Relaxed structures: InNbO4

In InNbO4, every In atom was replaced by Al, Lu or Tl. Each began in the structure of InNbO4, and the atoms and the lattice relaxed within its symmetry.

InNbO4 (Pnc2), relaxed in r2SCAN+D3(BJ)-ATM:
{"group": "Pnc2", "cell": {"a": 5.19, "b": 4.825, "c": 5.79}, "sites": [["In", "2a", 0, 0, 0.9878], ["Nb", "2b", 0.5, 0, 0.3618], ["O", "4c", 0.1949, 0.2101, 0.2753], ["O", "4c", 0.3428, 0.7425, 0.559]]}

LuNbO4 (P4/nbm), unstable to distortion according to a learned potential, relaxed in PBEsol:
{"group": "P4/nbm", "origin": 2, "cell": {"a": 5.247, "c": 5.02}, "sites": [["Lu", "2a", 0.25, 0.25, 0], ["Nb", "2d", 0.25, 0.75, 0.5], ["O", "8m", 0.0565, 0.5565, 0.7441]]}

LuNbO4 (P4/nbm), unstable to distortion according to a learned potential, relaxed in r2SCAN+D3(BJ)-ATM:
{"group": "P4/nbm", "origin": 2, "cell": {"a": 5.265, "c": 5.025}, "sites": [["Lu", "2a", 0.25, 0.25, 0], ["Nb", "2d", 0.25, 0.75, 0.5], ["O", "8m", 0.0575, 0.5575, 0.7442]]}

TlNbO4 (Pnc2), relaxed in PBEsol:
{"group": "Pnc2", "cell": {"a": 5.363, "b": 4.907, "c": 5.833}, "sites": [["Nb", "2b", 0.5, 0, 0.3629], ["O", "4c", 0.1998, 0.198, 0.2761], ["O", "4c", 0.3564, 0.7468, 0.5638], ["Tl", "2a", 0, 0, 0.9756]]}

TlNbO4 (Pnc2), relaxed in r2SCAN+D3(BJ)-ATM:
{"group": "Pnc2", "cell": {"a": 5.345, "b": 4.927, "c": 5.821}, "sites": [["Nb", "2b", 0.5, 0, 0.3654], ["O", "4c", 0.2005, 0.1983, 0.2751], ["O", "4c", 0.3527, 0.749, 0.5651], ["Tl", "2a", 0, 0, 0.9725]]}

TlNbO4 (Pnc2), held on the lattice of InNbO4, relaxed in r2SCAN:
{"group": "Pnc2", "cell": {"a": 5.2, "b": 4.831, "c": 5.808}, "sites": [["Nb", "2b", 0.5, 0, 0.3695], ["O", "4c", 0.2023, 0.2024, 0.268], ["O", "4c", 0.3452, 0.7476, 0.0734], ["Tl", "2a", 0, 0, 0.9659]]}

TlNbO4 (Pnc2), held on the lattice of InNbO4, relaxed in PBEsol:
{"group": "Pnc2", "cell": {"a": 5.2, "b": 4.817, "c": 5.793}, "sites": [["Nb", "2b", 0.5, 0, 0.3686], ["O", "4c", 0.2023, 0.2026, 0.2675], ["O", "4c", 0.347, 0.749, 0.0741], ["Tl", "2a", 0, 0, 0.9664]]}

TlNbO4 (Pnc2), held on the lattice of InNbO4, relaxed in r2SCAN+D3(BJ)-ATM:
{"group": "Pnc2", "cell": {"a": 5.19, "b": 4.825, "c": 5.79}, "sites": [["Nb", "2b", 0.5, 0, 0.3702], ["O", "4c", 0.2028, 0.2027, 0.267], ["O", "4c", 0.3439, 0.747, 0.0747], ["Tl", "2a", 0, 0, 0.9645]]}
